Trigonal Y4SeS2 from first principles

This crystal was built from Bi4SeS2 (R-3m; itself a constructed crystal) by replacing Bi by Sb, then replacing Sb by Y.

We optimised the atoms and lattice with plane-wave r2SCAN+rVV10 in our DFT code, keeping the symmetry. For comparison we relaxed it with rVV10 (our DFT code), vdW-DF3-opt1 (Quantum ESPRESSO) and rev-vdW-DF2 (VASP).

Computing times, on virtual CPUs of a shared AMD EPYC server
Method | k-points | One run
r2SCAN+rVV10 (our DFT code) | 9×9×9 | 62 s on 1 CPU
r2SCAN+rVV10 (VASP) | 9×9×9 | not given
rVV10 (our DFT code) | 9×9×9 | 39 s on 1 CPU
vdW-DF3-opt1 (Quantum ESPRESSO) | 9×9×9 | not given
rev-vdW-DF2 (VASP) | 9×9×9 | not given
r2SCAN+rVV10 (VASP, second run) | 9×9×9 | not given
HISS (our DFT code) | 5×5×5 | 58 s on 2 CPUs
HSE06 (VASP) | 5×5×5 | not given
One run is the wall time to compute the 7-atom cell from scratch, at fixed geometry with those k-points, plus any analysis of its bands, orbitals and charges, which differs between methods.

The formation energy's elemental references include the S8 molecule. vdW-DF3-opt1 is a nonlocal van der Waals functional of the third generation, whose exchange and kernel were fitted together to molecular dimers. The density of states is a broadened average over interpolated bands, and can be 20% or more from the value at the Fermi level itself.

Property | r2SCAN+rVV10 | rVV10 | vdW-DF3-opt1 | rev-vdW-DF2
Formation energy (eV/atom) | −1.967 | −1.727 | −1.840 | −1.799
Volume per atom (Å³) | 23.96 | 24.54 | 23.45 | 23.71
Bulk modulus (GPa) | 79 | 73 | n/a | n/a
Density of states at E_F (states/eV per atom) | 0.46 | 0.54 | 0.54 | 0.54
Shear modulus (GPa) | 40 | 38 | n/a | n/a
Highest phonon at Γ (cm⁻¹) | n/a | 288 | n/a | n/a

It has no band gap in r2SCAN+rVV10, and the states at the Fermi level are mainly Y d.

At 0 K, rVV10 finds no imaginary vibration at the zone centre.

data_Y4SeS2
_symmetry_space_group_name_H-M 'R-3m'
_symmetry_Int_Tables_number 166
_cell_length_a 3.893
_cell_length_b 3.893
_cell_length_c 38.332
_cell_angle_alpha 90
_cell_angle_beta 90
_cell_angle_gamma 120
loop_
_atom_site_label
_atom_site_fract_x
_atom_site_fract_y
_atom_site_fract_z
S1 0 0 0.4204
Se1 0 0 0
Y1 0 0 0.1286
Y2 0 0 0.2854